Relaxed structures: R-3 ZnGeO3(0001) on R-3m Ge4As2Te7(0001)

3 cells of ZnGeO3(0001) on 4 of Ge4As2Te7(0001), with [01-10] along [1-210]; the film is strained by −3.7% and −3.7% in the plane and +2.9% along its normal. The learned potential PET-MAD placed the film on the substrate, for up to three pairs of terminations. DFT then relaxed up to 6 Å on each side of the interface, with the rest of the substrate held and the rest of the film rigid, and the same atoms of each slab alone.

The interface (8 As, 40 Ge, 72 O, 28 Te and 24 Zn atoms), relaxed in r2SCAN+rVV10:
172
Lattice="8.2846 0 0 -4.1423 7.1746 0 0 0 53.76" pbc="T T F"
Te 0.001 0.001 6.636
Te 4.144 0.001 6.636
Te -2.07 3.588 6.636
Te 2.073 3.588 6.636
As 0.001 2.392 8.173
As 4.143 2.392 8.173
As -2.07 5.979 8.173
As 2.072 5.979 8.173
Te 2.075 1.198 10.008
Te 6.218 1.198 10.008
Te 0.004 4.785 10.008
Te 4.147 4.785 10.008
Ge 0 0 11.673
Ge 4.142 0 11.673
Ge -2.071 3.587 11.673
Ge 2.071 3.587 11.673
Te 0 2.392 13.469
Te 4.142 2.392 13.469
Te -2.071 5.979 13.469
Te 2.071 5.979 13.469
Ge 2.071 1.196 15.182
Ge 6.213 1.196 15.182
Ge 0 4.783 15.182
Ge 4.142 4.783 15.182
Te 0 0 16.942
Te 4.142 0 16.942
Te -2.071 3.587 16.942
Te 2.071 3.587 16.942
Ge 0 2.392 18.703
Ge 4.142 2.392 18.703
Ge -2.071 5.979 18.703
Ge 2.071 5.979 18.703
Te 2.071 1.196 20.415
Te 6.213 1.196 20.415
Te 0 4.783 20.415
Te 4.142 4.783 20.415
Ge 0 0 22.211
Ge 4.142 0 22.211
Ge -2.071 3.587 22.211
Ge 2.071 3.587 22.211
Te 4.171 2.344 23.887
Te 0.063 2.414 23.911
Te -2.078 5.953 23.911
Te 2.116 5.962 23.862
As 5.954 1.309 25.688
As 0.005 4.526 25.732
As 4.303 4.969 25.706
As 2.06 1.201 25.974
Te 4.188 0.123 27.333
Te 1.985 3.529 27.35
Te -2.049 3.563 27.267
Te -4.034 7.083 27.354
Zn 4.812 1.183 29.82
Zn 0.695 3.556 29.824
Zn -3.441 5.977 29.822
O 6.363 2.087 30.343
O 4.848 4.182 30.34
O -0.863 4.449 30.341
O 0.705 1.764 30.356
O 3.258 2.071 30.358
O 2.21 4.497 30.414
O 0.728 6.576 30.415
O 3.27 6.82 30.414
O -1.896 6.883 30.358
Ge 7.587 1.179 31.373
Ge 3.451 3.578 31.374
Ge -0.688 5.962 31.374
Ge 2.07 1.181 31.508
Ge 6.211 3.573 31.482
Ge 2.069 5.965 31.558
O 3.33 0.272 32.535
O 0.651 0.545 32.532
O -0.805 2.674 32.502
O 2.225 2.729 32.532
O 4.798 2.926 32.505
O -1.928 5.12 32.503
O 6.367 0.353 32.56
O 3.345 5.048 32.56
O 0.637 5.319 32.56
Zn 4.817 1.192 33.428
Zn 0.685 3.558 33.428
Zn -3.44 5.972 33.428
Zn 7.587 1.177 34.234
Zn 3.445 3.58 34.235
Zn -0.688 5.965 34.235
O 3.505 1.819 35.112
O 6.04 2.01 35.112
O 0.797 2.112 35.111
O -0.637 4.21 35.112
O 1.898 4.401 35.112
O 4.939 4.503 35.111
O 3.505 6.602 35.112
O -2.245 6.793 35.112
O 0.797 6.895 35.111
Ge 2.066 1.183 36.056
Ge 6.209 3.575 36.056
Ge 2.066 5.966 36.056
Ge 4.828 1.183 36.329
Ge 0.686 3.574 36.329
Ge 4.828 5.966 36.329
O 6.097 0.253 37.274
O 0.855 0.355 37.272
O 3.388 0.547 37.273
O 1.955 2.645 37.274
O 4.997 2.747 37.272
O -0.754 2.939 37.273
O -2.187 5.036 37.274
O 0.855 5.138 37.272
O 3.389 5.33 37.273
Zn 7.589 1.183 38.154
Zn 3.447 3.574 38.154
Zn -0.695 5.966 38.154
Zn 2.067 1.183 38.962
Zn 6.209 3.574 38.962
Zn 2.067 5.966 38.962
O 6.267 1.819 39.842
O 0.517 2.01 39.841
O 3.558 2.112 39.841
O 2.125 4.21 39.842
O 4.659 4.401 39.841
O -0.584 4.503 39.841
O -2.018 6.602 39.842
O 0.517 6.793 39.841
O 3.558 6.895 39.841
Ge 4.828 1.183 40.786
Ge 0.686 3.575 40.786
Ge 4.828 5.966 40.786
Ge 7.59 1.183 41.059
Ge 3.447 3.574 41.059
Ge -0.695 5.966 41.059
O 0.574 0.253 42.003
O 3.616 0.355 42.002
O 6.15 0.547 42.003
O 4.717 2.645 42.003
O -0.526 2.747 42.002
O 2.008 2.939 42.003
O 0.574 5.036 42.003
O 3.616 5.138 42.002
O -2.135 5.33 42.003
Zn 2.066 1.183 42.898
Zn 6.208 3.574 42.898
Zn 2.066 5.966 42.898
Zn 4.828 1.183 43.667
Zn 0.686 3.574 43.667
Zn 4.828 5.966 43.667
O 0.726 1.837 44.587
O 3.302 2.015 44.587
O 6.311 2.088 44.586
O 4.868 4.229 44.587
O -0.84 4.406 44.587
O 2.169 4.48 44.586
O 0.726 6.62 44.587
O 3.302 6.798 44.587
O -1.973 6.871 44.586
Ge 7.588 1.183 45.602
Ge 3.446 3.574 45.602
Ge -0.696 5.966 45.602
Ge 2.066 1.183 45.751
Ge 6.208 3.574 45.751
Ge 2.066 5.966 45.751
O 3.274 0.256 46.753
O 6.405 0.301 46.753
O 0.659 0.597 46.751
O -0.868 2.648 46.753
O 2.262 2.692 46.753
O 4.801 2.989 46.751
O 3.274 5.039 46.753
O -1.88 5.084 46.753
O 0.659 5.38 46.751
Zn 4.826 1.184 47.127
Zn 0.684 3.575 47.127
Zn 4.826 5.967 47.127

The strained slab of R-3 ZnGeO3(0001) alone (24 Ge, 72 O and 24 Zn atoms), relaxed in r2SCAN+rVV10:
120
Lattice="8.2846 0 0 -4.1423 7.1746 0 0 0 30.24" pbc="T T F"
Zn 4.822 1.186 6.551
Zn 0.68 3.577 6.551
Zn 4.822 5.97 6.551
O 0.706 1.77 6.926
O 3.245 2.067 6.925
O 6.374 2.11 6.926
O 4.848 4.162 6.927
O -0.899 4.457 6.925
O 2.232 4.502 6.926
O 0.706 6.553 6.926
O 3.244 6.85 6.925
O -1.911 6.894 6.926
Ge 7.584 1.185 7.926
Ge 3.442 3.577 7.927
Ge -0.7 5.968 7.926
Ge 2.062 1.185 8.076
Ge 6.203 3.576 8.076
Ge 2.061 5.968 8.076
O 3.338 0.281 9.091
O 6.349 0.352 9.091
O 0.64 0.53 9.09
O -0.804 2.672 9.09
O 2.207 2.745 9.091
O 4.782 2.922 9.091
O -1.936 5.136 9.09
O 3.339 5.065 9.09
O 0.639 5.313 9.09
Zn 4.823 1.184 10.011
Zn 0.681 3.575 10.011
Zn 4.824 5.968 10.011
Zn 7.584 1.184 10.778
Zn 3.442 3.576 10.778
Zn -0.7 5.968 10.778
O 3.499 1.82 11.675
O 6.034 2.011 11.674
O 0.791 2.113 11.673
O -0.643 4.212 11.675
O 1.892 4.403 11.674
O 4.933 4.505 11.673
O 3.499 6.603 11.675
O -2.251 6.794 11.674
O 0.791 6.896 11.673
Ge 2.061 1.185 12.619
Ge 6.203 3.576 12.619
Ge 2.061 5.968 12.619
Ge 4.822 1.184 12.891
Ge 0.68 3.576 12.891
Ge 4.822 5.967 12.891
O 6.091 0.255 13.836
O 0.849 0.357 13.835
O 3.383 0.549 13.835
O 1.949 2.646 13.836
O 4.991 2.748 13.835
O -0.76 2.94 13.835
O -2.193 5.038 13.836
O 0.849 5.14 13.835
O 3.383 5.332 13.835
Zn 7.583 1.184 14.716
Zn 3.441 3.576 14.716
Zn -0.701 5.967 14.716
Zn 2.061 1.184 15.524
Zn 6.204 3.576 15.524
Zn 2.061 5.967 15.524
O 6.261 1.82 16.404
O 0.511 2.011 16.403
O 3.552 2.113 16.403
O 2.119 4.212 16.404
O 4.653 4.403 16.403
O -0.59 4.505 16.403
O -2.024 6.603 16.404
O 0.511 6.794 16.403
O 3.553 6.896 16.403
Ge 4.822 1.185 17.348
Ge 0.68 3.576 17.348
Ge 4.822 5.968 17.348
Ge 7.584 1.184 17.621
Ge 3.442 3.576 17.621
Ge -0.701 5.967 17.621
O 0.568 0.255 18.566
O 3.61 0.357 18.564
O 6.144 0.549 18.565
O 4.711 2.646 18.566
O -0.532 2.748 18.564
O 2.002 2.94 18.565
O 0.568 5.038 18.566
O 3.61 5.14 18.564
O -2.14 5.332 18.565
Zn 2.06 1.184 19.46
Zn 6.203 3.576 19.46
Zn 2.06 5.968 19.46
Zn 4.822 1.184 20.229
Zn 0.68 3.576 20.229
Zn 4.822 5.967 20.229
O 0.72 1.839 21.149
O 3.296 2.016 21.149
O 6.305 2.09 21.148
O 4.862 4.23 21.149
O -0.846 4.408 21.149
O 2.163 4.481 21.148
O 0.72 6.622 21.149
O 3.296 6.799 21.149
O -1.979 6.873 21.148
Ge 7.583 1.184 22.164
Ge 3.44 3.576 22.164
Ge -0.702 5.967 22.164
Ge 2.06 1.184 22.313
Ge 6.202 3.575 22.313
Ge 2.06 5.967 22.313
O 3.268 0.257 23.315
O 6.399 0.302 23.315
O 0.653 0.599 23.313
O -0.874 2.649 23.315
O 2.256 2.694 23.315
O 4.796 2.99 23.313
O 3.268 5.041 23.315
O -1.886 5.085 23.315
O 0.653 5.382 23.313
Zn 4.82 1.185 23.689
Zn 0.678 3.577 23.689
Zn 4.82 5.968 23.689
